Relaxed structures from a DFT study of these cases:
- SiCl4 adsorbed on amorphous SiO2 with 4.1 OH per nm²
- the reaction O-H* + SiCl4 → O-SiCl3* + HCl on amorphous SiO2 with 4.1 OH per nm²

They can include metastable forms and reference structures, such as a clean host or a free molecule. Learned potentials proposed many of the starting structures, and made any amorphous part.

A slab (Cl4H12O60Si30), relaxed in r2SCAN+rVV10 with the first 34 atoms held:
106
Lattice="12.0481 0 0 -0.1842 12.0409 0 0 0 27.5" pbc="T T F"
H 6.495 8.504 6
H 1.397 2.37 6.221
H 5.891 4.253 6.189
H 11.44 11.547 6.236
O 0.269 11.59 6.618
O 0.771 2.226 6.933
O 8.161 3.645 7.092
H 10.634 4.226 7.212
Si 6.606 3.958 7.436
Si 6.571 8.685 7.449
Si 0.771 0.764 7.654
O 7.192 10.182 7.744
H 2.94 4.14 7.884
Si 9.444 3.98 8.027
O 5.941 2.668 8.148
O 7.549 7.546 8.092
O 5.076 8.57 8.086
O 2.237 0.405 8.21
O 6.488 5.182 8.481
O 9.145 0.083 8.704
O 11.695 0.874 8.784
O 9.067 5.368 8.81
O 3.884 10.753 8.875
O 9.703 2.679 8.951
Si 7.654 6.183 8.968
Si 7.948 10.878 9
Si 3.326 0.06 9.346
Si 10.2 1.178 9.301
Si 4.285 9.267 9.312
O 8.806 9.659 9.647
O 2.968 8.441 9.835
O 6.863 11.426 10.101
O 5.329 9.28 10.562
O 2.308 11.819 10.685
Si 3.014 4.292 9.329
O 3.006 5.888 9.463
O 4.471 1.165 9.661
Si 5.366 2.516 9.671
O 4.383 3.748 9.989
O 1.805 3.582 10.145
O 7.32 6.418 10.536
Si 2.847 7.021 10.571
O 6.526 2.628 10.814
O 10.352 1.093 10.902
Si 9.194 9.471 11.215
O 1.398 6.8 11.271
O 11.73 3.274 11.549
O 10.682 9.991 11.495
O 4.13 7.028 11.578
Si 1.298 3.309 11.661
O 8.997 7.958 11.717
Si 7.107 11.491 11.705
O 9.046 3.181 11.77
Si 10.453 2.361 11.913
Si 4.957 8.401 11.911
O 7.968 0.862 12.027
Si 7.614 2.434 12.007
Si 7.651 7.081 11.967
Si 2.009 0.284 12.14
O 8.178 10.361 12.104
O 1.952 1.918 12.216
O 0.329 11.79 12.362
O 6.403 7.995 12.492
O 1.689 4.581 12.621
Si 1.171 6.126 12.733
O 5.865 11.33 12.728
O 3.966 9.26 12.848
Si 11.436 10.57 12.8
O 7.93 6.045 13.17
O 11.709 6.143 13.342
O 0.253 9.316 13.339
O 2.756 11.621 13.271
O 10.721 1.826 13.405
O 7.151 2.753 13.524
O 1.963 7.166 13.711
O 10.381 11.207 13.88
Si 3.367 10.277 13.957
Si 1.176 8.451 14.359
Si 5.948 11.284 14.381
Si 10.308 0.684 14.464
H 8.007 10.417 14.51
Cl 4.498 4.493 14.574
Si 8.233 6.453 14.73
O 9.697 7.181 14.75
O 8.745 0.898 14.795
Si 11.192 6.607 14.833
Si 7.402 1.84 14.872
O 2.285 9.493 14.886
O 7.123 10.262 14.863
O 4.567 10.684 14.938
O 6.224 0.736 14.954
H 7.012 8.322 15.134
O 7.103 7.387 15.372
O 0.137 7.773 15.408
O 8.355 5.103 15.63
Cl 1.681 3.116 15.672
O 11.256 0.944 15.75
O 11.118 5.326 15.837
H 11.874 4.735 15.933
H 9.265 4.928 15.924
H 7.577 3.689 16.063
O 7.368 2.741 16.185
Si 3.333 4.203 16.194
H 11.18 0.374 16.516
Cl 2.696 5.985 16.918
Cl 4.336 3.197 17.615

A slab (Cl4H12O60Si30), relaxed in r2SCAN+rVV10 with the first 34 atoms held:
106
Lattice="12.0481 0 0 -0.1842 12.0409 0 0 0 27.5" pbc="T T F"
H 6.495 8.504 6
H 1.397 2.37 6.221
H 5.891 4.253 6.189
H 11.44 11.547 6.236
O 0.269 11.59 6.618
O 0.771 2.226 6.933
O 8.161 3.645 7.092
H 10.634 4.226 7.212
Si 6.606 3.958 7.436
Si 6.571 8.685 7.449
Si 0.771 0.764 7.654
O 7.192 10.182 7.744
H 2.94 4.14 7.884
Si 9.444 3.98 8.027
O 5.941 2.668 8.148
O 7.549 7.546 8.092
O 5.076 8.57 8.086
O 2.237 0.405 8.21
O 6.488 5.182 8.481
O 9.145 0.083 8.704
O 11.695 0.874 8.784
O 9.067 5.368 8.81
O 3.884 10.753 8.875
O 9.703 2.679 8.951
Si 7.654 6.183 8.968
Si 7.948 10.878 9
Si 3.326 0.06 9.346
Si 10.2 1.178 9.301
Si 4.285 9.267 9.312
O 8.806 9.659 9.647
O 2.968 8.441 9.835
O 6.863 11.426 10.101
O 5.329 9.28 10.562
O 2.308 11.819 10.685
Si 3.011 4.292 9.33
O 3.006 5.888 9.463
O 4.472 1.164 9.661
Si 5.366 2.516 9.67
O 4.381 3.746 9.99
O 1.801 3.584 10.148
O 7.319 6.419 10.536
Si 2.847 7.021 10.571
O 6.529 2.629 10.81
O 10.348 1.088 10.902
Si 9.197 9.471 11.214
O 1.398 6.8 11.269
O 10.686 9.989 11.489
O 11.73 3.262 11.56
O 4.13 7.028 11.578
Si 1.297 3.307 11.666
O 8.996 7.959 11.718
Si 7.107 11.489 11.705
O 9.048 3.175 11.781
Si 10.452 2.348 11.923
Si 4.956 8.402 11.911
O 7.961 0.862 12.035
Si 7.611 2.435 12.007
Si 7.65 7.082 11.966
Si 2.013 0.284 12.141
O 8.182 10.363 12.104
O 1.959 1.918 12.219
O 0.334 11.791 12.359
O 6.402 7.997 12.491
O 1.684 4.582 12.625
Si 1.168 6.128 12.732
O 5.865 11.323 12.728
O 3.963 9.259 12.847
Si 11.439 10.57 12.794
O 7.926 6.046 13.17
O 11.704 6.149 13.336
O 0.255 9.315 13.333
O 2.76 11.622 13.271
O 10.718 1.807 13.415
O 7.135 2.762 13.52
O 1.96 7.166 13.711
O 10.383 11.207 13.867
Si 3.366 10.276 13.958
Si 1.174 8.454 14.359
Si 5.947 11.283 14.381
Si 10.292 0.663 14.477
H 8.011 10.42 14.526
Cl 4.478 4.516 14.586
Si 8.226 6.458 14.728
O 8.735 0.92 14.803
Si 11.189 6.612 14.828
O 9.692 7.181 14.75
O 6.214 0.74 14.948
Si 7.384 1.849 14.867
O 2.285 9.491 14.886
O 7.124 10.268 14.87
O 4.569 10.678 14.939
H 7.01 8.329 15.141
O 7.095 7.391 15.37
O 0.134 7.774 15.405
O 8.346 5.108 15.632
Cl 1.69 3.067 15.662
O 11.202 0.77 15.81
O 11.122 5.323 15.827
H 11.904 4.771 15.94
H 9.255 4.936 15.927
H 7.558 3.701 16.055
O 7.357 2.751 16.182
Si 3.313 4.194 16.199
H 10.86 1.264 16.557
Cl 2.618 5.955 16.919
Cl 4.335 3.218 17.626

A slab (Cl4H12O60Si30), relaxed in r2SCAN+rVV10 with the first 34 atoms held:
106
Lattice="12.0481 0 0 -0.1842 12.0409 0 0 0 27.5" pbc="T T F"
H 6.495 8.504 6
H 1.397 2.37 6.221
H 5.891 4.253 6.189
H 11.44 11.547 6.236
O 0.269 11.59 6.618
O 0.771 2.226 6.933
O 8.161 3.645 7.092
H 10.634 4.226 7.212
Si 6.606 3.958 7.436
Si 6.571 8.685 7.449
Si 0.771 0.764 7.654
O 7.192 10.182 7.744
H 2.94 4.14 7.884
Si 9.444 3.98 8.027
O 5.941 2.668 8.148
O 7.549 7.546 8.092
O 5.076 8.57 8.086
O 2.237 0.405 8.21
O 6.488 5.182 8.481
O 9.145 0.083 8.704
O 11.695 0.874 8.784
O 9.067 5.368 8.81
O 3.884 10.753 8.875
O 9.703 2.679 8.951
Si 7.654 6.183 8.968
Si 7.948 10.878 9
Si 3.326 0.06 9.346
Si 10.2 1.178 9.301
Si 4.285 9.267 9.312
O 8.806 9.659 9.647
O 2.968 8.441 9.835
O 6.863 11.426 10.101
O 5.329 9.28 10.562
O 2.308 11.819 10.685
Si 3.013 4.295 9.331
O 3.014 5.891 9.463
O 4.473 1.163 9.661
Si 5.366 2.515 9.67
O 4.38 3.744 9.991
O 1.8 3.598 10.154
O 7.319 6.419 10.536
Si 2.85 7.021 10.573
O 6.532 2.629 10.807
O 10.352 1.09 10.902
Si 9.198 9.471 11.214
O 1.404 6.793 11.276
O 10.689 9.987 11.484
O 11.731 3.265 11.567
O 4.131 7.031 11.582
Si 1.298 3.312 11.671
O 8.998 7.959 11.717
Si 7.11 11.49 11.705
O 9.051 3.178 11.778
Si 10.454 2.349 11.925
Si 4.958 8.405 11.913
O 7.966 0.864 12.029
Si 7.615 2.436 12.004
Si 7.65 7.084 11.965
Si 2.014 0.287 12.14
O 8.184 10.363 12.103
O 1.961 1.92 12.212
O 0.335 11.791 12.361
O 6.405 8 12.491
O 1.685 4.58 12.641
Si 1.174 6.129 12.742
O 5.869 11.329 12.731
O 3.967 9.265 12.849
Si 11.441 10.567 12.79
O 7.925 6.047 13.17
O 11.71 6.156 13.346
O 0.259 9.313 13.328
O 2.764 11.63 13.27
O 10.716 1.803 13.415
O 7.14 2.762 13.517
O 1.967 7.172 13.716
O 10.379 11.198 13.861
Si 3.37 10.284 13.958
Si 1.181 8.461 14.358
Si 5.949 11.29 14.384
Si 10.292 0.653 14.471
H 8.014 10.43 14.541
Cl 4.464 4.352 14.598
Si 8.23 6.466 14.725
O 9.695 7.189 14.739
O 8.735 0.913 14.796
Si 11.193 6.627 14.834
Si 7.391 1.85 14.865
O 2.287 9.501 14.885
O 7.123 10.273 14.874
O 4.57 10.688 14.941
O 6.214 0.747 14.951
H 7.015 8.339 15.138
O 7.101 7.401 15.368
O 0.142 7.786 15.411
Cl 1.751 2.683 15.563
O 8.353 5.118 15.633
O 11.202 0.728 15.805
O 11.126 5.351 15.85
H 7.571 3.706 16.047
H 9.255 4.958 15.952
O 7.373 2.756 16.177
Si 3.258 3.913 16.151
H 11.95 4.957 16.153
H 10.954 1.344 16.496
Cl 2.396 5.627 16.84
Cl 4.298 3.041 17.633

A slab (Cl4H12O60Si30), relaxed in r2SCAN+rVV10 with the first 34 atoms held:
106
Lattice="12.0481 0 0 -0.1842 12.0409 0 0 0 27.5" pbc="T T F"
H 6.495 8.504 6
H 1.397 2.37 6.221
H 5.891 4.253 6.189
H 11.44 11.547 6.236
O 0.269 11.59 6.618
O 0.771 2.226 6.933
O 8.161 3.645 7.092
H 10.634 4.226 7.212
Si 6.606 3.958 7.436
Si 6.571 8.685 7.449
Si 0.771 0.764 7.654
O 7.192 10.182 7.744
H 2.94 4.14 7.884
Si 9.444 3.98 8.027
O 5.941 2.668 8.148
O 7.549 7.546 8.092
O 5.076 8.57 8.086
O 2.237 0.405 8.21
O 6.488 5.182 8.481
O 9.145 0.083 8.704
O 11.695 0.874 8.784
O 9.067 5.368 8.81
O 3.884 10.753 8.875
O 9.703 2.679 8.951
Si 7.654 6.183 8.968
Si 7.948 10.878 9
Si 3.326 0.06 9.346
Si 10.2 1.178 9.301
Si 4.285 9.267 9.312
O 8.806 9.659 9.647
O 2.968 8.441 9.835
O 6.863 11.426 10.101
O 5.329 9.28 10.562
O 2.308 11.819 10.685
Si 3.012 4.292 9.331
O 3.005 5.888 9.465
O 4.472 1.164 9.661
Si 5.366 2.516 9.67
O 4.382 3.746 9.991
O 1.803 3.585 10.15
O 7.319 6.419 10.536
Si 2.847 7.021 10.573
O 6.534 2.627 10.806
O 10.35 1.09 10.902
Si 9.197 9.471 11.214
O 1.399 6.799 11.273
O 10.687 9.988 11.487
O 11.731 3.265 11.562
O 4.13 7.029 11.579
Si 1.298 3.309 11.667
O 8.996 7.958 11.717
Si 7.108 11.49 11.705
O 9.049 3.177 11.779
Si 10.453 2.35 11.923
Si 4.957 8.403 11.912
O 7.964 0.862 12.034
Si 7.614 2.435 12.006
Si 7.65 7.082 11.965
Si 2.013 0.285 12.14
O 8.183 10.363 12.103
O 1.959 1.919 12.219
O 0.334 11.791 12.359
O 6.403 7.997 12.492
O 1.686 4.582 12.628
Si 1.17 6.129 12.736
O 5.867 11.326 12.729
O 3.966 9.262 12.848
Si 11.44 10.568 12.792
O 7.925 6.045 13.169
O 11.707 6.15 13.343
O 0.259 9.315 13.33
O 2.762 11.625 13.27
O 10.717 1.807 13.414
O 7.137 2.761 13.519
O 1.962 7.168 13.716
O 10.382 11.203 13.865
Si 3.368 10.279 13.958
Si 1.177 8.458 14.359
Si 5.949 11.285 14.382
Si 10.296 0.66 14.474
H 8.013 10.42 14.529
Cl 4.484 4.531 14.604
Si 8.229 6.459 14.726
O 9.693 7.182 14.746
O 8.74 0.922 14.804
Si 11.192 6.619 14.832
O 6.218 0.741 14.949
Si 7.389 1.85 14.867
O 2.286 9.496 14.886
O 7.124 10.267 14.87
O 4.569 10.684 14.94
H 7.013 8.33 15.141
O 7.098 7.392 15.369
O 0.136 7.782 15.408
O 8.35 5.109 15.629
Cl 1.726 3.005 15.652
O 11.211 0.749 15.804
O 11.125 5.338 15.841
H 9.256 4.944 15.939
H 11.93 4.845 16.033
H 7.56 3.703 16.052
O 7.359 2.753 16.18
Si 3.312 4.168 16.203
H 10.926 1.319 16.519
Cl 2.558 5.912 16.914
Cl 4.348 3.225 17.642

A slab (Cl4H12O60Si30), relaxed in r2SCAN+rVV10 with the first 34 atoms held:
106
Lattice="12.0481 0 0 -0.1842 12.0409 0 0 0 27.5" pbc="T T F"
H 6.495 8.504 6
H 1.397 2.37 6.221
H 5.891 4.253 6.189
H 11.44 11.547 6.236
O 0.269 11.59 6.618
O 0.771 2.226 6.933
O 8.161 3.645 7.092
H 10.634 4.226 7.212
Si 6.606 3.958 7.436
Si 6.571 8.685 7.449
Si 0.771 0.764 7.654
O 7.192 10.182 7.744
H 2.94 4.14 7.884
Si 9.444 3.98 8.027
O 5.941 2.668 8.148
O 7.549 7.546 8.092
O 5.076 8.57 8.086
O 2.237 0.405 8.21
O 6.488 5.182 8.481
O 9.145 0.083 8.704
O 11.695 0.874 8.784
O 9.067 5.368 8.81
O 3.884 10.753 8.875
O 9.703 2.679 8.951
Si 7.654 6.183 8.968
Si 7.948 10.878 9
Si 3.326 0.06 9.346
Si 10.2 1.178 9.301
Si 4.285 9.267 9.312
O 8.806 9.659 9.647
O 2.968 8.441 9.835
O 6.863 11.426 10.101
O 5.329 9.28 10.562
O 2.308 11.819 10.685
Si 3.009 4.294 9.331
O 2.998 5.89 9.468
O 4.471 1.165 9.661
Si 5.364 2.517 9.67
O 4.381 3.748 9.988
O 1.802 3.587 10.155
O 7.32 6.418 10.537
Si 2.846 7.023 10.577
O 6.528 2.633 10.81
O 10.353 1.089 10.901
Si 9.201 9.472 11.213
O 1.405 6.797 11.292
O 10.693 9.986 11.482
O 11.731 3.266 11.566
O 4.133 7.031 11.578
Si 1.299 3.309 11.672
O 9 7.959 11.714
Si 7.112 11.489 11.705
O 9.051 3.177 11.776
Si 10.455 2.349 11.923
Si 4.959 8.404 11.912
O 7.966 0.864 12.022
Si 7.615 2.436 12.002
Si 7.653 7.086 11.965
Si 2.018 0.287 12.141
O 8.19 10.365 12.102
O 1.958 1.919 12.221
O 0.344 11.781 12.363
O 6.406 8.002 12.49
O 1.69 4.576 12.64
O 5.875 11.326 12.736
Si 1.177 6.122 12.755
O 3.967 9.261 12.849
Si 11.451 10.556 12.788
O 7.925 6.056 13.176
O 0.266 9.295 13.315
O 2.778 11.635 13.266
O 10.718 1.798 13.411
O 11.715 6.148 13.367
O 7.146 2.754 13.519
O 1.974 7.162 13.733
O 10.402 11.188 13.869
Si 3.375 10.287 13.954
Cl 4.829 5.032 14.442
Si 1.187 8.46 14.361
Si 5.955 11.288 14.389
Si 10.307 0.647 14.469
H 8.028 10.459 14.594
Si 8.228 6.486 14.728
O 9.694 7.208 14.732
O 8.742 0.882 14.781
Si 11.189 6.642 14.845
Si 7.411 1.837 14.86
O 2.283 9.516 14.878
O 7.128 10.271 14.883
O 4.575 10.681 14.941
O 6.226 0.743 14.958
H 7.033 8.373 15.142
O 7.109 7.433 15.372
O 0.147 7.795 15.418
O 8.343 5.144 15.645
O 11.208 0.75 15.807
O 11.105 5.388 15.886
H 7.597 3.699 16.034
H 9.241 4.995 15.984
Cl 2.135 4.138 16.073
O 7.436 2.743 16.172
H 11.933 5.023 16.217
Si 3.904 5.168 16.228
H 10.91 1.326 16.512
Cl 3.53 7.087 16.717
Cl 4.997 4.304 17.678

A slab (Cl4H12O60Si30), relaxed in r2SCAN+rVV10 with the first 34 atoms held:
106
Lattice="12.0481 0 0 -0.1842 12.0409 0 0 0 27.5" pbc="T T F"
H 6.495 8.504 6
H 1.397 2.37 6.221
H 5.891 4.253 6.189
H 11.44 11.547 6.236
O 0.269 11.59 6.618
O 0.771 2.226 6.933
O 8.161 3.645 7.092
H 10.634 4.226 7.212
Si 6.606 3.958 7.436
Si 6.571 8.685 7.449
Si 0.771 0.764 7.654
O 7.192 10.182 7.744
H 2.94 4.14 7.884
Si 9.444 3.98 8.027
O 5.941 2.668 8.148
O 7.549 7.546 8.092
O 5.076 8.57 8.086
O 2.237 0.405 8.21
O 6.488 5.182 8.481
O 9.145 0.083 8.704
O 11.695 0.874 8.784
O 9.067 5.368 8.81
O 3.884 10.753 8.875
O 9.703 2.679 8.951
Si 7.654 6.183 8.968
Si 7.948 10.878 9
Si 3.326 0.06 9.346
Si 10.2 1.178 9.301
Si 4.285 9.267 9.312
O 8.806 9.659 9.647
O 2.968 8.441 9.835
O 6.863 11.426 10.101
O 5.329 9.28 10.562
O 2.308 11.819 10.685
Si 3.011 4.292 9.33
O 3.006 5.888 9.463
O 4.472 1.164 9.661
Si 5.365 2.516 9.67
O 4.381 3.746 9.99
O 1.801 3.584 10.148
O 7.319 6.419 10.536
Si 2.848 7.021 10.571
O 6.528 2.63 10.812
O 10.349 1.088 10.902
Si 9.197 9.471 11.214
O 1.398 6.799 11.269
O 10.687 9.988 11.488
O 11.73 3.262 11.561
O 4.13 7.028 11.578
Si 1.297 3.307 11.666
O 8.997 7.959 11.717
Si 7.107 11.489 11.705
O 9.048 3.176 11.778
Si 10.452 2.349 11.923
Si 4.957 8.402 11.911
O 7.963 0.862 12.033
Si 7.612 2.435 12.007
Si 7.651 7.083 11.965
Si 2.013 0.284 12.141
O 8.183 10.363 12.103
O 1.959 1.919 12.219
O 0.333 11.791 12.358
O 6.403 7.999 12.49
O 1.684 4.582 12.625
Si 1.167 6.128 12.732
O 5.866 11.324 12.729
O 3.965 9.26 12.848
Si 11.44 10.569 12.793
O 7.926 6.046 13.17
O 11.704 6.15 13.336
O 0.258 9.315 13.331
O 2.759 11.622 13.271
O 10.715 1.807 13.415
O 7.139 2.761 13.52
O 1.96 7.166 13.712
O 10.384 11.205 13.867
Si 3.366 10.276 13.959
Si 1.175 8.454 14.359
Si 5.947 11.284 14.382
Si 10.294 0.661 14.476
H 8.012 10.424 14.536
Cl 4.468 4.435 14.571
Si 8.227 6.46 14.728
O 9.692 7.183 14.749
O 8.737 0.917 14.804
Si 11.188 6.614 14.828
O 6.215 0.741 14.949
Si 7.387 1.849 14.868
O 2.287 9.49 14.887
O 7.122 10.268 14.871
O 4.568 10.68 14.939
H 7.009 8.33 15.14
O 7.095 7.392 15.369
O 0.134 7.775 15.405
O 8.347 5.11 15.632
Cl 1.648 3.063 15.659
O 11.206 0.761 15.808
O 11.122 5.326 15.828
H 11.903 4.771 15.937
H 9.257 4.94 15.927
H 7.561 3.702 16.054
O 7.362 2.751 16.182
Si 3.298 4.155 16.188
H 10.888 1.288 16.542
Cl 2.648 5.936 16.898
Cl 4.295 3.159 17.62

A slab (Cl3H11O60Si30), relaxed in r2SCAN+rVV10 with the first 34 atoms held:
104
Lattice="12.0481 0 0 -0.1842 12.0409 0 0 0 27.5" pbc="T T F"
H 6.495 8.504 6
H 1.397 2.37 6.221
H 5.891 4.253 6.189
H 11.44 11.547 6.236
O 0.269 11.59 6.618
O 0.771 2.226 6.933
O 8.161 3.645 7.092
H 10.634 4.226 7.212
Si 6.606 3.958 7.436
Si 6.571 8.685 7.449
Si 0.771 0.764 7.654
O 7.192 10.182 7.744
H 2.94 4.14 7.884
Si 9.444 3.98 8.027
O 5.941 2.668 8.148
O 7.549 7.546 8.092
O 5.076 8.57 8.086
O 2.237 0.405 8.21
O 6.488 5.182 8.481
O 9.145 0.083 8.704
O 11.695 0.874 8.784
O 9.067 5.368 8.81
O 3.884 10.753 8.875
O 9.703 2.679 8.951
Si 7.654 6.183 8.968
Si 7.948 10.878 9
Si 3.326 0.06 9.346
Si 10.2 1.178 9.301
Si 4.285 9.267 9.312
O 8.806 9.659 9.647
O 2.968 8.441 9.835
O 6.863 11.426 10.101
O 5.329 9.28 10.562
O 2.308 11.819 10.685
Si 3.015 4.297 9.329
O 3.011 5.892 9.456
O 4.472 1.164 9.661
Si 5.362 2.516 9.668
O 4.387 3.751 9.987
O 1.812 3.585 10.152
O 7.312 6.427 10.529
Si 2.849 7.019 10.572
O 6.522 2.618 10.818
O 10.331 1.089 10.904
Si 9.203 9.469 11.213
O 1.407 6.781 11.276
O 11.731 3.267 11.532
O 10.686 9.995 11.503
O 4.139 7.024 11.57
Si 1.3 3.309 11.668
O 8.997 7.959 11.712
Si 7.103 11.478 11.702
O 9.037 3.175 11.763
Si 10.453 2.365 11.906
Si 4.959 8.398 11.911
Si 7.608 2.439 12.007
Si 7.652 7.08 11.961
Si 2.008 0.278 12.144
O 7.927 0.857 12.091
O 8.19 10.366 12.102
O 1.949 1.912 12.219
O 0.328 11.788 12.375
O 6.407 7.997 12.495
O 1.69 4.57 12.638
Si 1.169 6.12 12.748
O 5.854 11.266 12.705
Si 11.423 10.575 12.819
O 3.96 9.247 12.85
O 7.935 6.021 13.136
O 11.708 6.147 13.339
O 2.761 11.613 13.268
O 10.712 1.839 13.4
O 0.222 9.324 13.378
O 7.156 2.786 13.537
O 1.961 7.177 13.709
O 10.346 11.235 13.871
Si 3.354 10.261 13.96
Si 5.955 11.209 14.35
Si 1.156 8.442 14.379
H 7.998 10.285 14.41
Si 10.348 0.702 14.484
Si 8.265 6.373 14.705
O 9.699 7.139 14.736
Si 7.398 1.815 14.824
O 7.138 10.212 14.843
O 6.269 0.679 14.886
O 8.816 1.044 14.914
Si 11.202 6.559 14.859
O 2.274 9.487 14.89
O 4.568 10.663 14.936
H 7.004 8.189 15.196
O 7.108 7.249 15.396
O 0.139 7.741 15.424
O 8.52 5.004 15.531
O 11.343 0.763 15.75
H 7.815 4.393 15.779
O 11.269 5.28 15.842
H 10.392 4.903 16.01
O 7.172 2.748 16.147
H 11.473 1.597 16.205
Cl 4.435 2.451 17.318
Si 6.434 2.518 17.579
Cl 7.086 0.79 18.397
Cl 6.933 4.089 18.74

A slab (Cl3H11O60Si30), relaxed in r2SCAN+rVV10 with the first 34 atoms held:
104
Lattice="12.0481 0 0 -0.1842 12.0409 0 0 0 27.5" pbc="T T F"
H 6.495 8.504 6
H 1.397 2.37 6.221
H 5.891 4.253 6.189
H 11.44 11.547 6.236
O 0.269 11.59 6.618
O 0.771 2.226 6.933
O 8.161 3.645 7.092
H 10.634 4.226 7.212
Si 6.606 3.958 7.436
Si 6.571 8.685 7.449
Si 0.771 0.764 7.654
O 7.192 10.182 7.744
H 2.94 4.14 7.884
Si 9.444 3.98 8.027
O 5.941 2.668 8.148
O 7.549 7.546 8.092
O 5.076 8.57 8.086
O 2.237 0.405 8.21
O 6.488 5.182 8.481
O 9.145 0.083 8.704
O 11.695 0.874 8.784
O 9.067 5.368 8.81
O 3.884 10.753 8.875
O 9.703 2.679 8.951
Si 7.654 6.183 8.968
Si 7.948 10.878 9
Si 3.326 0.06 9.346
Si 10.2 1.178 9.301
Si 4.285 9.267 9.312
O 8.806 9.659 9.647
O 2.968 8.441 9.835
O 6.863 11.426 10.101
O 5.329 9.28 10.562
O 2.308 11.819 10.685
Si 3.008 4.295 9.331
O 3 5.89 9.461
O 4.473 1.165 9.662
Si 5.362 2.519 9.67
O 4.383 3.752 9.986
O 1.807 3.58 10.155
O 7.312 6.426 10.53
Si 2.846 7.02 10.576
O 6.518 2.63 10.829
O 10.327 1.081 10.904
Si 9.21 9.469 11.21
O 1.41 6.785 11.29
O 11.732 3.25 11.55
O 10.701 9.977 11.485
O 4.141 7.024 11.569
Si 1.301 3.302 11.674
O 8.997 7.961 11.71
Si 7.106 11.476 11.703
O 9.043 3.169 11.774
Si 10.453 2.346 11.918
Si 4.957 8.399 11.91
Si 7.608 2.443 12.016
Si 7.649 7.088 11.958
Si 2.013 0.275 12.145
O 7.917 0.861 12.088
O 8.206 10.377 12.1
O 1.956 1.908 12.223
O 0.334 11.779 12.366
O 6.408 8.008 12.489
O 1.689 4.565 12.641
O 5.859 11.26 12.709
Si 1.172 6.114 12.758
O 3.956 9.245 12.849
Si 11.449 10.547 12.798
O 7.928 6.04 13.145
O 11.709 6.147 13.349
O 0.263 9.299 13.341
O 2.763 11.61 13.272
O 10.705 1.802 13.407
O 7.18 2.783 13.559
O 1.973 7.155 13.728
O 10.379 11.187 13.863
Si 3.355 10.258 13.961
Si 1.171 8.43 14.378
Si 5.95 11.224 14.355
Si 10.355 0.647 14.479
H 8.021 10.36 14.49
Si 8.247 6.441 14.705
O 9.699 7.171 14.735
Si 7.424 1.781 14.823
O 6.246 0.699 14.885
O 8.803 0.936 14.876
Si 11.193 6.573 14.862
O 2.28 9.482 14.895
O 7.14 10.239 14.863
O 4.57 10.659 14.936
H 7.027 8.304 15.155
O 7.107 7.361 15.361
O 0.137 7.753 15.421
H 7.738 4.435 15.64
O 8.443 5.088 15.571
O 11.316 0.712 15.768
O 11.253 5.303 15.856
H 10.387 4.917 16.05
O 7.329 2.702 16.168
H 11.251 1.464 16.361
Si 7.721 2.503 17.728
Cl 9.7 2.923 17.974
Cl 7.376 0.597 18.29
Cl 6.633 3.799 18.813

A slab (Cl4H12O60Si30), relaxed in r2SCAN+rVV10 with the first 34 atoms held:
106
Lattice="12.0481 0 0 -0.1842 12.0409 0 0 0 27.5" pbc="T T F"
H 6.495 8.504 6
H 1.397 2.37 6.221
H 5.891 4.253 6.189
H 11.44 11.547 6.236
O 0.269 11.59 6.618
O 0.771 2.226 6.933
O 8.161 3.645 7.092
H 10.634 4.226 7.212
Si 6.606 3.958 7.436
Si 6.571 8.685 7.449
Si 0.771 0.764 7.654
O 7.192 10.182 7.744
H 2.94 4.14 7.884
Si 9.444 3.98 8.027
O 5.941 2.668 8.148
O 7.549 7.546 8.092
O 5.076 8.57 8.086
O 2.237 0.405 8.21
O 6.488 5.182 8.481
O 9.145 0.083 8.704
O 11.695 0.874 8.784
O 9.067 5.368 8.81
O 3.884 10.753 8.875
O 9.703 2.679 8.951
Si 7.654 6.183 8.968
Si 7.948 10.878 9
Si 3.326 0.06 9.346
Si 10.2 1.178 9.301
Si 4.285 9.267 9.312
O 8.806 9.659 9.647
O 2.968 8.441 9.835
O 6.863 11.426 10.101
O 5.329 9.28 10.562
O 2.308 11.819 10.685
Si 3.02 4.299 9.329
O 3.026 5.895 9.456
O 4.472 1.163 9.66
Si 5.364 2.514 9.668
O 4.388 3.748 9.991
O 1.812 3.599 10.153
O 7.31 6.424 10.53
Si 2.85 7.02 10.572
O 6.529 2.613 10.811
O 10.344 1.092 10.903
Si 9.193 9.466 11.216
O 1.404 6.781 11.266
O 11.733 3.275 11.534
O 10.675 9.997 11.501
O 4.131 7.031 11.581
Si 1.3 3.318 11.667
O 8.993 7.954 11.713
Si 7.104 11.486 11.703
O 9.045 3.18 11.757
Si 10.458 2.367 11.906
Si 4.959 8.402 11.914
Si 7.62 2.433 11.997
Si 7.649 7.075 11.964
Si 2.003 0.284 12.138
O 7.959 0.856 12.063
O 8.172 10.354 12.106
O 1.952 1.919 12.208
O 0.321 11.799 12.363
O 6.404 7.994 12.497
O 1.686 4.579 12.641
Si 1.161 6.129 12.739
O 5.854 11.318 12.716
Si 11.422 10.582 12.809
O 3.973 9.263 12.856
O 7.922 6.015 13.143
O 11.7 6.164 13.327
O 2.748 11.619 13.269
O 10.72 1.841 13.401
O 0.236 9.336 13.36
O 7.158 2.772 13.518
O 1.957 7.183 13.701
O 10.351 11.236 13.866
Si 3.354 10.274 13.961
Si 1.157 8.451 14.368
H 7.978 10.32 14.407
Si 5.942 11.261 14.364
Si 10.336 0.701 14.477
Cl 4.568 4.508 14.633
Si 8.257 6.376 14.711
O 9.685 7.162 14.719
Si 7.399 1.839 14.84
Si 11.186 6.579 14.845
O 6.241 0.726 14.926
O 8.799 1.028 14.881
O 2.278 9.489 14.889
O 7.124 10.258 14.851
O 4.557 10.697 14.94
H 6.997 8.199 15.184
O 7.1 7.261 15.395
O 0.129 7.759 15.41
Cl 2.012 2.602 15.539
O 8.534 5.031 15.555
O 11.312 0.759 15.76
H 7.89 4.337 15.792
O 11.249 5.304 15.832
H 10.364 4.932 15.984
Si 3.331 4.006 16.147
O 7.295 2.799 16.15
H 11.379 1.577 16.258
H 6.458 2.799 16.632
Cl 2.374 5.625 16.851
Cl 4.439 3.198 17.669
